Relaxed surfaces of TaCoSb (F-43m)

Miller indices refer to the conventional cell with roughly a = 5.9 Å. A slab's termination, or an adsorbate's site, needn't be the most stable one. Unless it was free, the lattice is the bulk crystal's, which may come from another functional.

A (110) slab (5 Co, 5 Sb and 5 Ta atoms), relaxed in r2SCAN:
15
Lattice="4.1912 0 0 0 5.9273 0 0 0 23.2824" pbc="T T F"
Sb 0 3.026 7.22
Ta 0 0.042 7.57
Co 2.096 1.44 7.658
Ta 2.096 2.955 9.479
Co 0 4.45 9.57
Sb 2.096 5.887 9.572
Ta 0 0.007 11.641
Co 2.096 1.455 11.641
Sb 0 2.947 11.641
Co 0 4.45 13.712
Sb 2.096 5.887 13.71
Ta 2.096 2.955 13.803
Co 2.096 1.44 15.625
Ta 0 0.042 15.713
Sb 0 3.026 16.063

A (111) slab (4 Co, 4 Sb and 4 Ta atoms), relaxed in r2SCAN with the first 6 atoms held:
12
Lattice="4.1912 0 0 -2.0956 3.6297 0 0 0 26.8774" pbc="T T F"
Sb 2.096 1.21 10.872
Co 0 0 11.728
Ta 0 2.42 12.583
Sb 0 0 14.294
Co 0 2.42 15.15
Ta 2.096 1.21 16.005
Sb 0 2.42 7.318
Co 2.096 1.21 8.431
Ta 0 0 9.069
Sb 0 2.42 17.715
Co 2.096 1.21 18.527
Ta 0 0 19.264

A (211) slab (18 Co, 18 Sb and 18 Ta atoms), relaxed in r2SCAN with the first 24 atoms held:
54
Lattice="8.3824 0 0 4.1912 10.2663 0 0 0 25.7891" pbc="T T F"
Sb 4.191 1.711 11.08
Sb 8.382 1.711 11.08
Ta 4.191 6.844 11.08
Ta 8.382 6.844 11.08
Co 4.191 9.411 11.08
Co 8.382 9.411 11.08
Ta 2.096 0 12.29
Ta 6.287 0 12.29
Co 2.096 2.567 12.29
Co 6.287 2.567 12.29
Sb 2.096 5.133 12.29
Sb 6.287 5.133 12.29
Ta 4.191 3.422 13.5
Ta 8.382 3.422 13.5
Co 4.191 5.989 13.5
Co 8.382 5.989 13.5
Sb 4.191 8.555 13.5
Sb 8.382 8.555 13.5
Sb 2.096 1.711 14.709
Sb 6.287 1.711 14.709
Ta 6.287 6.844 14.709
Ta 10.478 6.844 14.709
Co 6.287 9.411 14.709
Co 10.478 9.411 14.709
Sb 2.096 1.942 7.318
Sb 6.287 1.944 7.319
Co 6.287 9.743 7.612
Co 10.478 9.744 7.612
Sb 4.191 5.289 8.509
Sb 8.383 5.289 8.509
Ta 4.192 0.199 8.627
Ta 8.382 0.199 8.627
Co 4.189 2.653 8.804
Co 8.384 2.653 8.804
Sb 6.287 8.516 9.734
Sb 10.478 8.519 9.735
Ta 2.096 3.519 9.805
Ta 6.287 3.52 9.805
Co 6.287 5.989 10.028
Co 10.478 5.989 10.035
Co 4.213 2.606 15.839
Co 8.36 2.606 15.839
Sb 4.005 5.034 16.129
Sb 8.569 5.034 16.129
Ta 0.315 0.141 16.253
Ta 3.876 0.141 16.253
Co 6.287 5.725 16.901
Co 10.478 6.53 16.865
Ta 4.788 7.731 16.865
Ta 7.786 7.731 16.865
Ta 6.287 3.378 16.974
Sb 10.478 9.013 17.335
Ta 2.096 1.966 17.412
Sb 6.287 9.646 18.43

A (331) slab (8 Co, 8 Sb and 8 Ta atoms), relaxed in r2SCAN with the first 10 atoms held:
24
Lattice="4.1912 0 0 2.0956 9.1345 0 0 0 25.0986" pbc="T T F"
Co 2.096 8.173 10.51
Ta 4.191 6.731 10.85
Sb 4.191 3.846 11.529
Co 2.096 2.404 11.869
Ta 4.191 0.962 12.209
Sb 2.096 7.211 12.889
Co 4.191 5.769 13.229
Ta 2.096 4.327 13.569
Sb 2.096 1.442 14.249
Co 0 0 14.589
Sb 4.191 2.905 7.301
Co 2.096 1.475 8.048
Ta 4.191 0.114 8.235
Sb 2.096 6.35 8.605
Co 4.191 4.851 9.283
Ta 2.096 3.461 9.413
Sb 2.096 0.477 10.21
Ta 4.191 7.71 14.982
Sb 4.191 4.731 15.589
Co 2.096 3.306 15.91
Ta 4.191 1.863 16.255
Co 4.191 6.669 17.089
Sb 2.096 8.279 17.199
Ta 2.096 5.38 17.386
